Relaxed structures from a DFT study of these cases:
- a single Ru adatom on Ti(0001)
- a 2-atom Ru cluster on Ti(0001)
- a 3-atom Ru cluster on Ti(0001)
- a 4-atom Ru cluster on Ti(0001)
- a 5-atom Ru cluster on Ti(0001)
- a 6-atom Ru cluster on Ti(0001)

They can include metastable forms and reference structures, such as a clean host or a free molecule. Learned potentials proposed many of the starting structures, and made any amorphous part.

A slab (Ru4Ti64, net moment 13.1 μB), relaxed in r2SCAN+rVV10 with the first 32 atoms held:
68
Lattice="11.712 0 0 5.856 10.1429 0 0 0 25.4" pbc="T T F"
Ti 0 0 2
Ti 2.928 0 2
Ti 5.856 0 2
Ti 8.784 0 2
Ti 1.464 2.535 2
Ti 4.392 2.535 2
Ti 7.32 2.535 2
Ti 10.248 2.535 2
Ti 2.928 5.072 2
Ti 5.856 5.072 2
Ti 8.784 5.072 2
Ti 11.712 5.072 2
Ti 4.392 7.607 2
Ti 7.32 7.607 2
Ti 10.248 7.607 2
Ti 13.176 7.607 2
Ti 2.928 1.691 4.313
Ti 5.856 1.691 4.313
Ti 8.784 1.691 4.313
Ti 11.712 1.691 4.313
Ti 4.392 4.226 4.313
Ti 7.32 4.226 4.313
Ti 10.248 4.226 4.313
Ti 13.176 4.226 4.313
Ti 5.856 6.762 4.313
Ti 8.784 6.762 4.313
Ti 11.712 6.762 4.313
Ti 14.64 6.762 4.313
Ti 7.32 9.297 4.313
Ti 10.248 9.297 4.313
Ti 13.176 9.297 4.313
Ti 16.104 9.297 4.313
Ti 0.048 0.043 6.613
Ti 8.69 0.094 6.642
Ti 11.672 10.083 6.566
Ti 4.318 2.627 6.675
Ti 7.415 2.581 6.688
Ti 4.402 7.553 6.68
Ti 7.295 7.556 6.748
Ti 13.203 7.557 6.679
Ti 3.057 0.072 6.817
Ti 11.689 5.047 6.792
Ti 5.851 5.119 6.779
Ti 8.838 5.116 6.778
Ti 14.611 5.062 6.785
Ti 10.232 2.418 6.93
Ti 13.133 2.477 6.873
Ti 10.235 7.674 6.868
Ti 5.821 1.728 8.738
Ti 13.18 9.227 8.844
Ti 7.323 9.329 8.826
Ti 16.057 9.367 8.758
Ti 4.451 4.242 9.018
Ti 7.297 4.232 8.962
Ti 10.238 4.16 9.017
Ti 13.129 4.207 8.991
Ti 11.751 6.74 9.008
Ti 8.731 6.818 9.037
Ti 14.664 6.833 8.998
Ti 11.719 1.506 9.133
Ti 3.029 1.776 9.084
Ti 5.804 6.912 9.135
Ti 8.575 1.586 9.192
Ti 10.317 9.328 9.171
Ru 6.267 0.256 10.508
Ru 14.677 8.606 10.531
Ru 5.842 9.061 10.53
Ru 5.919 3.196 10.552

A slab (Ru4Ti64, net moment 13.9 μB), relaxed in RPBE with the first 32 atoms held:
68
Lattice="11.8676 0 0 5.9338 10.2777 0 0 0 25.7376" pbc="T T F"
Ti 0 0 2.027
Ti 2.967 0 2.027
Ti 5.934 0 2.027
Ti 8.9 0 2.027
Ti 1.483 2.569 2.027
Ti 4.451 2.569 2.027
Ti 7.418 2.569 2.027
Ti 10.384 2.569 2.027
Ti 2.967 5.139 2.027
Ti 5.934 5.139 2.027
Ti 8.9 5.139 2.027
Ti 11.867 5.139 2.027
Ti 4.451 7.708 2.027
Ti 7.418 7.708 2.027
Ti 10.384 7.708 2.027
Ti 13.351 7.708 2.027
Ti 2.967 1.713 4.37
Ti 5.934 1.713 4.37
Ti 8.9 1.713 4.37
Ti 11.867 1.713 4.37
Ti 4.451 4.282 4.37
Ti 7.418 4.282 4.37
Ti 10.384 4.282 4.37
Ti 13.351 4.282 4.37
Ti 5.934 6.852 4.37
Ti 8.9 6.852 4.37
Ti 11.867 6.852 4.37
Ti 14.835 6.852 4.37
Ti 7.418 9.421 4.37
Ti 10.384 9.421 4.37
Ti 13.351 9.421 4.37
Ti 16.318 9.421 4.37
Ti 11.831 10.208 6.63
Ti 11.887 0.05 6.699
Ti 8.828 0.1 6.722
Ti 4.372 2.641 6.728
Ti 7.513 2.6 6.741
Ti 13.364 7.681 6.736
Ti 3.086 0.075 6.843
Ti 11.869 5.128 6.844
Ti 14.805 5.12 6.841
Ti 5.915 5.17 6.817
Ti 7.402 7.631 6.803
Ti 4.469 7.673 6.753
Ti 1.455 2.503 6.907
Ti 8.956 5.192 6.852
Ti 10.344 7.748 6.906
Ti 10.376 2.481 6.974
Ti 5.913 1.75 8.852
Ti 7.406 9.434 8.905
Ti 16.281 9.473 8.926
Ti 7.397 4.276 9.026
Ti 13.368 9.374 8.974
Ti 3.072 1.791 9.136
Ti 13.288 4.231 9.063
Ti 4.5 4.262 9.075
Ti 10.404 4.273 9.067
Ti 11.901 6.842 9.066
Ti 8.837 6.911 9.122
Ti 14.838 6.918 9.05
Ti 11.901 1.56 9.171
Ti 8.734 1.669 9.229
Ti 5.882 6.975 9.209
Ti 10.442 9.44 9.185
Ru 6.193 0.172 10.631
Ru 5.973 3.263 10.658
Ru 14.84 8.627 10.668
Ru 5.967 9.011 10.668

A slab (Ru5Ti64, net moment 11.6 μB), relaxed in PBEsol with the first 32 atoms held:
69
Lattice="11.6044 0 0 5.8022 10.0497 0 0 0 25.1666" pbc="T T F"
Ti 0 0 1.982
Ti 2.901 0 1.982
Ti 5.802 0 1.982
Ti 8.703 0 1.982
Ti 1.45 2.512 1.982
Ti 4.352 2.512 1.982
Ti 7.253 2.512 1.982
Ti 10.154 2.512 1.982
Ti 2.901 5.025 1.982
Ti 5.802 5.025 1.982
Ti 8.703 5.025 1.982
Ti 11.604 5.025 1.982
Ti 4.352 7.537 1.982
Ti 7.253 7.537 1.982
Ti 10.154 7.537 1.982
Ti 13.055 7.537 1.982
Ti 2.901 1.675 4.273
Ti 5.802 1.675 4.273
Ti 8.703 1.675 4.273
Ti 11.604 1.675 4.273
Ti 4.352 4.187 4.273
Ti 7.253 4.187 4.273
Ti 10.154 4.187 4.273
Ti 13.055 4.187 4.273
Ti 5.802 6.7 4.273
Ti 8.703 6.7 4.273
Ti 11.604 6.7 4.273
Ti 14.506 6.7 4.273
Ti 7.253 9.212 4.273
Ti 10.154 9.212 4.273
Ti 13.055 9.212 4.273
Ti 15.956 9.212 4.273
Ti 4.347 2.499 6.481
Ti 5.808 4.963 6.505
Ti 14.418 5.077 6.545
Ti 7.313 7.508 6.476
Ti 13.074 7.598 6.538
Ti 15.983 7.626 6.542
Ti 11.562 0.01 6.574
Ti 3.054 0.142 6.633
Ti 7.325 2.536 6.646
Ti 10.099 2.545 6.678
Ti 1.57 2.56 6.72
Ti 11.57 4.902 6.673
Ti 9.994 7.6 6.694
Ti 11.68 9.894 6.688
Ti 8.673 5.08 6.807
Ti 14.524 10.02 6.904
Ti 7.368 9.272 8.645
Ti 5.813 1.576 8.679
Ti 4.263 4.196 8.676
Ti 5.818 6.611 8.655
Ti 11.595 6.714 8.677
Ti 14.57 6.769 8.747
Ti 11.642 1.672 8.782
Ti 8.654 1.736 8.925
Ti 10.122 4.206 8.932
Ti 7.071 4.112 8.998
Ti 13.041 9.025 9.023
Ti 10.144 9.223 8.983
Ti 16.238 9.157 9.046
Ti 2.947 1.699 9.133
Ti 13.082 4.334 9.055
Ti 8.628 6.717 9.062
Ru 5 2.85 10.371
Ru 4.428 5.816 10.356
Ru 13.048 6.456 10.431
Ru 6.771 7.789 10.362
Ru 1.282 0.652 10.457

A slab (Ru5Ti64, net moment 11.1 μB), relaxed in PBEsol with the first 32 atoms held:
69
Lattice="11.6044 0 0 5.8022 10.0497 0 0 0 25.1666" pbc="T T F"
Ti 0 0 1.982
Ti 2.901 0 1.982
Ti 5.802 0 1.982
Ti 8.703 0 1.982
Ti 1.45 2.512 1.982
Ti 4.352 2.512 1.982
Ti 7.253 2.512 1.982
Ti 10.154 2.512 1.982
Ti 2.901 5.025 1.982
Ti 5.802 5.025 1.982
Ti 8.703 5.025 1.982
Ti 11.604 5.025 1.982
Ti 4.352 7.537 1.982
Ti 7.253 7.537 1.982
Ti 10.154 7.537 1.982
Ti 13.055 7.537 1.982
Ti 2.901 1.675 4.273
Ti 5.802 1.675 4.273
Ti 8.703 1.675 4.273
Ti 11.604 1.675 4.273
Ti 4.352 4.187 4.273
Ti 7.253 4.187 4.273
Ti 10.154 4.187 4.273
Ti 13.055 4.187 4.273
Ti 5.802 6.7 4.273
Ti 8.703 6.7 4.273
Ti 11.604 6.7 4.273
Ti 14.506 6.7 4.273
Ti 7.253 9.212 4.273
Ti 10.154 9.212 4.273
Ti 13.055 9.212 4.273
Ti 15.956 9.212 4.273
Ti 10.214 2.543 6.535
Ti 4.459 7.607 6.529
Ti 12.907 7.597 6.494
Ti 14.525 9.867 6.53
Ti 2.765 0.073 6.593
Ti 5.939 0.116 6.58
Ti 7.118 2.587 6.611
Ti 2.897 4.834 6.554
Ti 5.778 5.032 6.58
Ti 10.185 7.373 6.617
Ti 8.616 5.061 6.667
Ti 11.764 5.087 6.731
Ti 7.404 7.6 6.7
Ti 11.461 0.029 6.811
Ti 4.36 2.362 6.765
Ti 12.94 2.488 6.755
Ti 14.512 6.626 8.519
Ti 8.702 1.662 8.582
Ti 10.103 9.243 8.559
Ti 10.156 4.177 8.744
Ti 5.865 6.697 8.712
Ti 4.395 4.19 8.817
Ti 2.803 1.652 8.89
Ti 7.274 4.176 8.942
Ti 7.222 9.277 8.889
Ti 5.887 1.582 9.025
Ti 11.413 1.683 9.019
Ti 13.177 4.193 8.959
Ti 8.839 6.712 8.984
Ti 12.978 9.194 8.975
Ti 11.595 6.769 9.121
Ti 15.839 8.995 9.25
Ru 4.39 6.036 10.325
Ru 8.876 3.169 10.379
Ru 8.632 0.329 10.475
Ru 13.712 7.535 10.459
Ru 11.127 8.635 10.472

A slab (Ru5Ti64, net moment 16.1 μB), relaxed in r2SCAN+rVV10 with the first 32 atoms held:
69
Lattice="11.712 0 0 5.856 10.1429 0 0 0 25.4" pbc="T T F"
Ti 0 0 2
Ti 2.928 0 2
Ti 5.856 0 2
Ti 8.784 0 2
Ti 1.464 2.535 2
Ti 4.392 2.535 2
Ti 7.32 2.535 2
Ti 10.248 2.535 2
Ti 2.928 5.072 2
Ti 5.856 5.072 2
Ti 8.784 5.072 2
Ti 11.712 5.072 2
Ti 4.392 7.607 2
Ti 7.32 7.607 2
Ti 10.248 7.607 2
Ti 13.176 7.607 2
Ti 2.928 1.691 4.313
Ti 5.856 1.691 4.313
Ti 8.784 1.691 4.313
Ti 11.712 1.691 4.313
Ti 4.392 4.226 4.313
Ti 7.32 4.226 4.313
Ti 10.248 4.226 4.313
Ti 13.176 4.226 4.313
Ti 5.856 6.762 4.313
Ti 8.784 6.762 4.313
Ti 11.712 6.762 4.313
Ti 14.64 6.762 4.313
Ti 7.32 9.297 4.313
Ti 10.248 9.297 4.313
Ti 13.176 9.297 4.313
Ti 16.104 9.297 4.313
Ti 10.287 2.556 6.612
Ti 4.494 7.663 6.618
Ti 13.049 7.671 6.58
Ti 14.666 9.972 6.623
Ti 2.808 0.073 6.693
Ti 5.999 0.103 6.673
Ti 7.197 2.618 6.702
Ti 2.929 4.909 6.65
Ti 5.845 5.072 6.681
Ti 8.7 5.112 6.749
Ti 10.279 7.46 6.694
Ti 4.392 2.418 6.829
Ti 11.854 5.138 6.821
Ti 7.461 7.675 6.792
Ti 11.586 0.021 6.911
Ti 13.061 2.525 6.928
Ti 14.674 6.705 8.636
Ti 8.745 1.692 8.716
Ti 10.213 9.318 8.674
Ti 10.251 4.209 8.836
Ti 5.918 6.751 8.84
Ti 4.449 4.249 8.932
Ti 2.89 1.68 9.033
Ti 7.278 9.373 9.029
Ti 5.883 1.612 9.128
Ti 7.359 4.232 9.07
Ti 13.296 4.306 9.129
Ti 8.903 6.774 9.099
Ti 13.1 9.291 9.137
Ti 11.45 1.698 9.151
Ti 11.708 6.84 9.228
Ti 15.983 9.084 9.332
Ru 9.03 3.201 10.502
Ru 4.43 6.097 10.458
Ru 8.747 0.319 10.596
Ru 13.75 7.524 10.559
Ru 11.194 8.713 10.6

A slab (Ru5Ti64, net moment 16.4 μB), relaxed in RPBE with the first 32 atoms held:
69
Lattice="11.8676 0 0 5.9338 10.2777 0 0 0 25.7376" pbc="T T F"
Ti 0 0 2.027
Ti 2.967 0 2.027
Ti 5.934 0 2.027
Ti 8.9 0 2.027
Ti 1.483 2.569 2.027
Ti 4.451 2.569 2.027
Ti 7.418 2.569 2.027
Ti 10.384 2.569 2.027
Ti 2.967 5.139 2.027
Ti 5.934 5.139 2.027
Ti 8.9 5.139 2.027
Ti 11.867 5.139 2.027
Ti 4.451 7.708 2.027
Ti 7.418 7.708 2.027
Ti 10.384 7.708 2.027
Ti 13.351 7.708 2.027
Ti 2.967 1.713 4.37
Ti 5.934 1.713 4.37
Ti 8.9 1.713 4.37
Ti 11.867 1.713 4.37
Ti 4.451 4.282 4.37
Ti 7.418 4.282 4.37
Ti 10.384 4.282 4.37
Ti 13.351 4.282 4.37
Ti 5.934 6.852 4.37
Ti 8.9 6.852 4.37
Ti 11.867 6.852 4.37
Ti 14.835 6.852 4.37
Ti 7.418 9.421 4.37
Ti 10.384 9.421 4.37
Ti 13.351 9.421 4.37
Ti 16.318 9.421 4.37
Ti 10.434 2.582 6.705
Ti 2.952 4.977 6.717
Ti 5.926 5.148 6.746
Ti 10.414 7.565 6.747
Ti 4.556 7.768 6.684
Ti 13.223 7.775 6.653
Ti 14.857 10.104 6.698
Ti 2.841 0.077 6.755
Ti 6.083 0.116 6.762
Ti 7.293 2.651 6.772
Ti 8.828 5.181 6.833
Ti 4.454 2.44 6.899
Ti 13.239 2.555 6.919
Ti 12.005 5.197 6.876
Ti 7.569 7.77 6.865
Ti 11.743 0.016 6.961
Ti 8.872 1.711 8.835
Ti 14.866 6.791 8.762
Ti 10.345 9.447 8.771
Ti 5.995 6.853 8.933
Ti 4.494 4.31 9.014
Ti 10.38 4.255 8.962
Ti 2.876 1.702 9.076
Ti 13.467 4.303 9.149
Ti 7.397 9.486 9.094
Ti 5.992 1.673 9.185
Ti 11.672 1.715 9.205
Ti 7.455 4.285 9.153
Ti 9.064 6.888 9.188
Ti 11.873 6.917 9.269
Ti 13.262 9.406 9.283
Ti 16.2 9.222 9.42
Ru 9.084 3.255 10.641
Ru 4.501 6.173 10.579
Ru 8.9 0.312 10.744
Ru 13.941 7.653 10.711
Ru 11.234 8.654 10.72

A slab (Ru6Ti64, net moment 11.2 μB), relaxed in PBEsol with the first 32 atoms held:
70
Lattice="11.6044 0 0 5.8022 10.0497 0 0 0 25.1666" pbc="T T F"
Ti 0 0 1.982
Ti 2.901 0 1.982
Ti 5.802 0 1.982
Ti 8.703 0 1.982
Ti 1.45 2.512 1.982
Ti 4.352 2.512 1.982
Ti 7.253 2.512 1.982
Ti 10.154 2.512 1.982
Ti 2.901 5.025 1.982
Ti 5.802 5.025 1.982
Ti 8.703 5.025 1.982
Ti 11.604 5.025 1.982
Ti 4.352 7.537 1.982
Ti 7.253 7.537 1.982
Ti 10.154 7.537 1.982
Ti 13.055 7.537 1.982
Ti 2.901 1.675 4.273
Ti 5.802 1.675 4.273
Ti 8.703 1.675 4.273
Ti 11.604 1.675 4.273
Ti 4.352 4.187 4.273
Ti 7.253 4.187 4.273
Ti 10.154 4.187 4.273
Ti 13.055 4.187 4.273
Ti 5.802 6.7 4.273
Ti 8.703 6.7 4.273
Ti 11.604 6.7 4.273
Ti 14.506 6.7 4.273
Ti 7.253 9.212 4.273
Ti 10.154 9.212 4.273
Ti 13.055 9.212 4.273
Ti 15.956 9.212 4.273
Ti 8.532 0.068 6.504
Ti 10.18 2.33 6.503
Ti 7.398 2.626 6.503
Ti 0.11 0.083 6.586
Ti 4.204 2.575 6.554
Ti 8.578 5.08 6.585
Ti 11.732 5.121 6.556
Ti 4.371 7.378 6.557
Ti 10.122 7.511 6.61
Ti 7.242 7.579 6.608
Ti 11.62 9.913 6.587
Ti 8.745 10.035 6.611
Ti 12.876 2.592 6.815
Ti 5.822 4.83 6.816
Ti 2.901 5.024 6.806
Ti 13.213 7.651 6.817
Ti 5.759 1.744 8.545
Ti 10.233 4.191 8.546
Ti 15.918 9.139 8.546
Ti 2.885 1.681 8.823
Ti 8.703 1.674 8.84
Ti 5.807 6.682 8.827
Ti 11.614 6.708 8.826
Ti 8.704 6.688 8.859
Ti 7.237 9.216 8.861
Ti 10.164 9.225 8.866
Ti 4.345 4.055 9.002
Ti 12.945 4.259 9.001
Ti 14.624 6.757 9.002
Ti 11.465 1.502 9.287
Ti 7.472 4.153 9.286
Ti 12.976 9.42 9.288
Ru 4.491 0.95 10.377
Ru 10.162 5.689 10.376
Ru 5.641 8.444 10.377
Ru 9.194 0.037 10.462
Ru 7.039 2.072 10.461
Ru 9.88 2.918 10.461

A slab (Ru6Ti64, net moment 15.3 μB), relaxed in PBEsol with the first 32 atoms held:
70
Lattice="11.6044 0 0 5.8022 10.0497 0 0 0 25.1666" pbc="T T F"
Ti 0 0 1.982
Ti 2.901 0 1.982
Ti 5.802 0 1.982
Ti 8.703 0 1.982
Ti 1.45 2.512 1.982
Ti 4.352 2.512 1.982
Ti 7.253 2.512 1.982
Ti 10.154 2.512 1.982
Ti 2.901 5.025 1.982
Ti 5.802 5.025 1.982
Ti 8.703 5.025 1.982
Ti 11.604 5.025 1.982
Ti 4.352 7.537 1.982
Ti 7.253 7.537 1.982
Ti 10.154 7.537 1.982
Ti 13.055 7.537 1.982
Ti 2.901 1.675 4.273
Ti 5.802 1.675 4.273
Ti 8.703 1.675 4.273
Ti 11.604 1.675 4.273
Ti 4.352 4.187 4.273
Ti 7.253 4.187 4.273
Ti 10.154 4.187 4.273
Ti 13.055 4.187 4.273
Ti 5.802 6.7 4.273
Ti 8.703 6.7 4.273
Ti 11.604 6.7 4.273
Ti 14.506 6.7 4.273
Ti 7.253 9.212 4.273
Ti 10.154 9.212 4.273
Ti 13.055 9.212 4.273
Ti 15.956 9.212 4.273
Ti 4.237 2.487 6.477
Ti 7.289 2.621 6.479
Ti 11.676 9.958 6.485
Ti 2.829 0.118 6.65
Ti 10.312 2.56 6.622
Ti 5.952 5.037 6.633
Ti 11.598 5.028 6.632
Ti 14.388 5.142 6.62
Ti 10.112 7.396 6.632
Ti 14.44 9.922 6.637
Ti 11.517 0.007 6.726
Ti 1.533 2.53 6.732
Ti 8.689 4.946 6.734
Ti 4.395 7.454 6.727
Ti 7.295 7.613 6.728
Ti 13.003 7.599 6.734
Ti 5.799 1.679 8.445
Ti 8.832 1.679 8.571
Ti 4.289 4.291 8.562
Ti 10.107 9.12 8.609
Ti 11.709 1.67 8.891
Ti 10.186 4.214 8.875
Ti 13.015 4.202 8.862
Ti 5.86 6.63 8.892
Ti 8.644 6.617 8.89
Ti 11.621 6.659 8.863
Ti 14.464 6.795 8.893
Ti 15.876 9.192 8.879
Ti 7.278 9.292 8.885
Ti 3.034 1.668 9.122
Ti 7.182 4.085 9.117
Ti 13 9.341 9.115
Ru 7.374 1.65 10.345
Ru 4.982 0.389 10.373
Ru 5.069 3.087 10.35
Ru 6.5 0.553 12.439
Ru 6.56 2.962 12.354
Ru 4.484 1.754 12.455

A slab (Ru6Ti64, net moment 17.8 μB), relaxed in r2SCAN+rVV10 with the first 32 atoms held:
70
Lattice="11.712 0 0 5.856 10.1429 0 0 0 25.4" pbc="T T F"
Ti 0 0 2
Ti 2.928 0 2
Ti 5.856 0 2
Ti 8.784 0 2
Ti 1.464 2.535 2
Ti 4.392 2.535 2
Ti 7.32 2.535 2
Ti 10.248 2.535 2
Ti 2.928 5.072 2
Ti 5.856 5.072 2
Ti 8.784 5.072 2
Ti 11.712 5.072 2
Ti 4.392 7.607 2
Ti 7.32 7.607 2
Ti 10.248 7.607 2
Ti 13.176 7.607 2
Ti 2.928 1.691 4.313
Ti 5.856 1.691 4.313
Ti 8.784 1.691 4.313
Ti 11.712 1.691 4.313
Ti 4.392 4.226 4.313
Ti 7.32 4.226 4.313
Ti 10.248 4.226 4.313
Ti 13.176 4.226 4.313
Ti 5.856 6.762 4.313
Ti 8.784 6.762 4.313
Ti 11.712 6.762 4.313
Ti 14.64 6.762 4.313
Ti 7.32 9.297 4.313
Ti 10.248 9.297 4.313
Ti 13.176 9.297 4.313
Ti 16.104 9.297 4.313
Ti 8.628 0.066 6.59
Ti 10.269 2.367 6.59
Ti 4.259 2.59 6.639
Ti 7.455 2.638 6.59
Ti 11.825 5.159 6.639
Ti 4.412 7.465 6.639
Ti 0.103 0.077 6.672
Ti 8.665 5.122 6.672
Ti 7.314 7.641 6.7
Ti 10.221 7.585 6.7
Ti 11.727 10.014 6.672
Ti 8.817 10.131 6.7
Ti 13.017 2.608 6.895
Ti 5.872 4.897 6.895
Ti 13.319 7.708 6.895
Ti 2.928 5.071 6.984
Ti 5.811 1.726 8.673
Ti 10.302 4.248 8.673
Ti 16.095 9.24 8.674
Ti 2.913 1.688 8.931
Ti 5.865 6.75 8.931
Ti 11.718 6.776 8.93
Ti 8.784 1.691 9.014
Ti 8.795 6.76 8.982
Ti 7.312 9.289 8.981
Ti 10.245 9.308 8.983
Ti 4.431 4.067 9.163
Ti 13.019 4.272 9.162
Ti 14.758 6.873 9.162
Ti 11.596 1.542 9.34
Ti 7.506 4.2 9.339
Ti 13.106 9.473 9.339
Ru 4.505 0.974 10.498
Ru 10.304 5.756 10.497
Ru 5.69 8.485 10.498
Ru 7.081 2.178 10.57
Ru 10.058 2.922 10.57
Ru 15.072 10.118 10.571

A slab (Ru6Ti64, net moment 17.2 μB), relaxed in RPBE with the first 32 atoms held:
70
Lattice="11.8676 0 0 5.9338 10.2777 0 0 0 25.7376" pbc="T T F"
Ti 0 0 2.027
Ti 2.967 0 2.027
Ti 5.934 0 2.027
Ti 8.9 0 2.027
Ti 1.483 2.569 2.027
Ti 4.451 2.569 2.027
Ti 7.418 2.569 2.027
Ti 10.384 2.569 2.027
Ti 2.967 5.139 2.027
Ti 5.934 5.139 2.027
Ti 8.9 5.139 2.027
Ti 11.867 5.139 2.027
Ti 4.451 7.708 2.027
Ti 7.418 7.708 2.027
Ti 10.384 7.708 2.027
Ti 13.351 7.708 2.027
Ti 2.967 1.713 4.37
Ti 5.934 1.713 4.37
Ti 8.9 1.713 4.37
Ti 11.867 1.713 4.37
Ti 4.451 4.282 4.37
Ti 7.418 4.282 4.37
Ti 10.384 4.282 4.37
Ti 13.351 4.282 4.37
Ti 5.934 6.852 4.37
Ti 8.9 6.852 4.37
Ti 11.867 6.852 4.37
Ti 14.835 6.852 4.37
Ti 7.418 9.421 4.37
Ti 10.384 9.421 4.37
Ti 13.351 9.421 4.37
Ti 16.318 9.421 4.37
Ti 0.098 0.078 6.744
Ti 8.745 0.065 6.656
Ti 10.405 2.402 6.657
Ti 4.317 2.629 6.721
Ti 7.551 2.671 6.656
Ti 8.785 5.184 6.744
Ti 11.986 5.224 6.721
Ti 4.465 7.562 6.72
Ti 11.887 10.154 6.745
Ti 7.41 7.745 6.769
Ti 10.357 7.685 6.77
Ti 8.936 10.264 6.771
Ti 13.184 2.635 6.968
Ti 5.96 4.961 6.967
Ti 2.967 5.138 6.957
Ti 13.492 7.819 6.967
Ti 5.885 1.766 8.791
Ti 10.456 4.3 8.792
Ti 16.298 9.35 8.79
Ti 2.963 1.709 9.038
Ti 5.939 6.849 9.036
Ti 11.867 6.857 9.037
Ti 8.902 1.712 9.083
Ti 8.914 6.837 9.069
Ti 7.396 9.418 9.072
Ti 10.391 9.442 9.073
Ti 4.439 4.16 9.189
Ti 13.253 4.355 9.189
Ti 14.947 6.901 9.189
Ti 11.728 1.56 9.456
Ti 7.618 4.241 9.452
Ti 13.288 9.616 9.452
Ru 4.58 0.964 10.633
Ru 10.408 5.835 10.632
Ru 5.777 8.619 10.632
Ru 9.359 0.016 10.708
Ru 7.207 2.164 10.707
Ru 10.133 2.959 10.709

A slab (Ru6Ti64, net moment 15.9 μB), relaxed in r2SCAN+rVV10 with the first 32 atoms held:
70
Lattice="11.712 0 0 5.856 10.1429 0 0 0 25.4" pbc="T T F"
Ti 0 0 2
Ti 2.928 0 2
Ti 5.856 0 2
Ti 8.784 0 2
Ti 1.464 2.535 2
Ti 4.392 2.535 2
Ti 7.32 2.535 2
Ti 10.248 2.535 2
Ti 2.928 5.072 2
Ti 5.856 5.072 2
Ti 8.784 5.072 2
Ti 11.712 5.072 2
Ti 4.392 7.607 2
Ti 7.32 7.607 2
Ti 10.248 7.607 2
Ti 13.176 7.607 2
Ti 2.928 1.691 4.313
Ti 5.856 1.691 4.313
Ti 8.784 1.691 4.313
Ti 11.712 1.691 4.313
Ti 4.392 4.226 4.313
Ti 7.32 4.226 4.313
Ti 10.248 4.226 4.313
Ti 13.176 4.226 4.313
Ti 5.856 6.762 4.313
Ti 8.784 6.762 4.313
Ti 11.712 6.762 4.313
Ti 14.64 6.762 4.313
Ti 7.32 9.297 4.313
Ti 10.248 9.297 4.313
Ti 13.176 9.297 4.313
Ti 16.104 9.297 4.313
Ti 4.284 2.495 6.588
Ti 7.337 2.649 6.586
Ti 11.803 10.071 6.585
Ti 2.872 0.1 6.739
Ti 10.37 2.558 6.743
Ti 5.968 5.068 6.745
Ti 14.56 5.163 6.745
Ti 10.206 7.487 6.742
Ti 14.581 10.043 6.739
Ti 1.529 2.535 6.837
Ti 8.751 5.012 6.838
Ti 11.712 5.071 6.813
Ti 4.421 7.558 6.816
Ti 7.349 7.66 6.817
Ti 13.137 7.662 6.836
Ti 17.508 10.14 6.817
Ti 5.855 1.687 8.591
Ti 8.796 1.699 8.708
Ti 4.374 4.23 8.718
Ti 10.249 9.277 8.704
Ti 11.791 1.675 9.016
Ti 10.23 4.229 9.022
Ti 13.179 4.208 9.023
Ti 5.872 6.696 9.026
Ti 8.732 6.698 9.016
Ti 11.72 6.775 9.024
Ti 14.609 6.837 9.014
Ti 7.372 9.346 9.028
Ti 16.034 9.318 9.03
Ti 3.086 1.71 9.236
Ti 7.26 4.073 9.233
Ti 13.075 9.42 9.235
Ru 4.97 0.371 10.556
Ru 7.429 1.563 10.556
Ru 5.17 3.099 10.562
Ru 6.522 0.412 12.621
Ru 4.434 1.722 12.624
Ru 6.613 2.872 12.631

A slab (Ru6Ti64, net moment 4.6 μB), relaxed in RPBE with the first 32 atoms held:
70
Lattice="11.8676 0 0 5.9338 10.2777 0 0 0 25.7376" pbc="T T F"
Ti 0 0 2.027
Ti 2.967 0 2.027
Ti 5.934 0 2.027
Ti 8.9 0 2.027
Ti 1.483 2.569 2.027
Ti 4.451 2.569 2.027
Ti 7.418 2.569 2.027
Ti 10.384 2.569 2.027
Ti 2.967 5.139 2.027
Ti 5.934 5.139 2.027
Ti 8.9 5.139 2.027
Ti 11.867 5.139 2.027
Ti 4.451 7.708 2.027
Ti 7.418 7.708 2.027
Ti 10.384 7.708 2.027
Ti 13.351 7.708 2.027
Ti 2.967 1.713 4.37
Ti 5.934 1.713 4.37
Ti 8.9 1.713 4.37
Ti 11.867 1.713 4.37
Ti 4.451 4.282 4.37
Ti 7.418 4.282 4.37
Ti 10.384 4.282 4.37
Ti 13.351 4.282 4.37
Ti 5.934 6.852 4.37
Ti 8.9 6.852 4.37
Ti 11.867 6.852 4.37
Ti 14.835 6.852 4.37
Ti 7.418 9.421 4.37
Ti 10.384 9.421 4.37
Ti 13.351 9.421 4.37
Ti 16.318 9.421 4.37
Ti 4.337 2.547 6.654
Ti 7.45 2.681 6.655
Ti 11.942 10.198 6.651
Ti 2.912 0.108 6.808
Ti 10.515 2.605 6.803
Ti 6.048 5.132 6.81
Ti 11.866 5.142 6.809
Ti 14.739 5.241 6.804
Ti 10.344 7.579 6.803
Ti 14.766 10.185 6.808
Ti 11.808 0.007 6.866
Ti 1.554 2.579 6.895
Ti 8.867 5.077 6.899
Ti 4.475 7.659 6.865
Ti 7.448 7.76 6.868
Ti 13.306 7.772 6.893
Ti 5.931 1.715 8.687
Ti 8.966 1.729 8.84
Ti 4.406 4.335 8.84
Ti 10.359 9.362 8.835
Ti 11.961 1.691 9.09
Ti 10.415 4.317 9.07
Ti 13.307 4.297 9.069
Ti 5.953 6.807 9.074
Ti 8.831 6.788 9.092
Ti 11.878 6.813 9.069
Ti 14.806 6.952 9.087
Ti 16.265 9.429 9.073
Ti 7.445 9.467 9.075
Ti 3.115 1.715 9.298
Ti 7.339 4.153 9.3
Ti 13.272 9.555 9.293
Ru 5.075 0.399 10.664
Ru 7.492 1.626 10.664
Ru 5.223 3.106 10.666
Ru 6.603 0.467 12.805
Ru 4.521 1.745 12.808
Ru 6.669 2.908 12.809
